Relaxed structures from a DFT study of Ti2C (Fd-3m)

They can include metastable forms and reference structures, such as a clean host or a free molecule. Learned potentials proposed many of the starting structures, and made any amorphous part.

A crystal (Ti2C), relaxed in rev-vdW-DF2:
{"group": "Fd-3m", "origin": 2, "cell": {"a": 8.591}, "sites": [["C", "16d", 0, 0, 0.5], ["Ti", "32e", 0.0057, 0.0057, 0.7443]]}
